Relaxed point defects in Ag21Cu3BSi7O32 (R3)

Each is one defect in a periodic cell, named by the atoms that it adds and removes. Nearby atoms may have rearranged, and its site needn't be the most stable one. Unless it was free, the lattice is the bulk crystal's, which may come from another functional.

One O vacancy (Ag21BCu3O31Si7, net moment 5.6 μB), relaxed in r2SCAN:
63
Lattice="8.264 -4.7712 -3.3938 -8.264 -4.7712 -3.3938 0 9.5424 -3.3938" pbc="T T T"
Ag -0.874 -2.793 -8.645
Ag 2.856 0.64 -8.645
Ag -1.982 2.153 -8.645
O -1.198 -0.712 -7.624
O 1.216 -0.682 -7.624
B 0 0 -7.602
O -0.017 1.394 -7.624
Cu 1.979 -2.365 -6.793
Cu -3.038 -0.531 -6.793
Cu 1.059 2.896 -6.793
O 1.406 -5.675 -6.592
O -1.257 -5.483 -6.573
O -5.617 1.62 -6.592
O 5.377 1.653 -6.573
O -4.12 3.83 -6.573
O 4.212 4.055 -6.592
O 0.289 -3.274 -6.371
O -2.98 1.387 -6.371
O 2.691 1.887 -6.371
Si 0.121 -4.867 -5.967
Si -4.276 2.329 -5.967
Si 4.155 2.538 -5.967
Ag -0.83 -1.664 -5.218
Ag 1.856 0.113 -5.218
Ag -1.026 1.551 -5.218
Ag 3.087 -5.424 -5.127
O -5.386 -3.196 -5.067
O 5.46 -3.066 -5.067
O 2.791 -3.016 -5.1
O -4.008 -0.909 -5.1
Ag -6.241 0.039 -5.127
O 1.217 3.925 -5.1
Ag 3.154 5.385 -5.127
O -0.075 6.262 -5.067
O -2.687 -3.213 -4.949
O 4.127 -0.721 -4.949
O -1.439 3.934 -4.949
Si -4.055 -2.444 -4.482
Si 4.144 -2.29 -4.482
Si -0.089 4.734 -4.482
O 0.162 -5.127 -4.333
O -4.521 2.423 -4.333
O 4.359 2.704 -4.333
Ag -2.044 -4.895 -3.593
Ag 6.267 -4.937 -3.6
Ag -7.409 -2.959 -3.6
Ag 5.261 0.677 -3.593
Ag -3.217 4.218 -3.593
Ag 1.142 7.896 -3.6
Ag 1.158 -3.078 -3.505
Ag -3.245 0.536 -3.505
Ag 2.087 2.542 -3.505
O -1.336 -0.773 -3.245
O 1.338 -0.77 -3.245
O -0.002 1.543 -3.245
O -4.148 -2.433 -2.847
O 4.181 -2.376 -2.847
O -0.033 4.808 -2.847
Si 0 0 -2.706
Ag -2.136 -2.539 -1.922
Ag 3.267 -0.581 -1.922
Ag -1.131 3.12 -1.922
O 0 0 -1.049
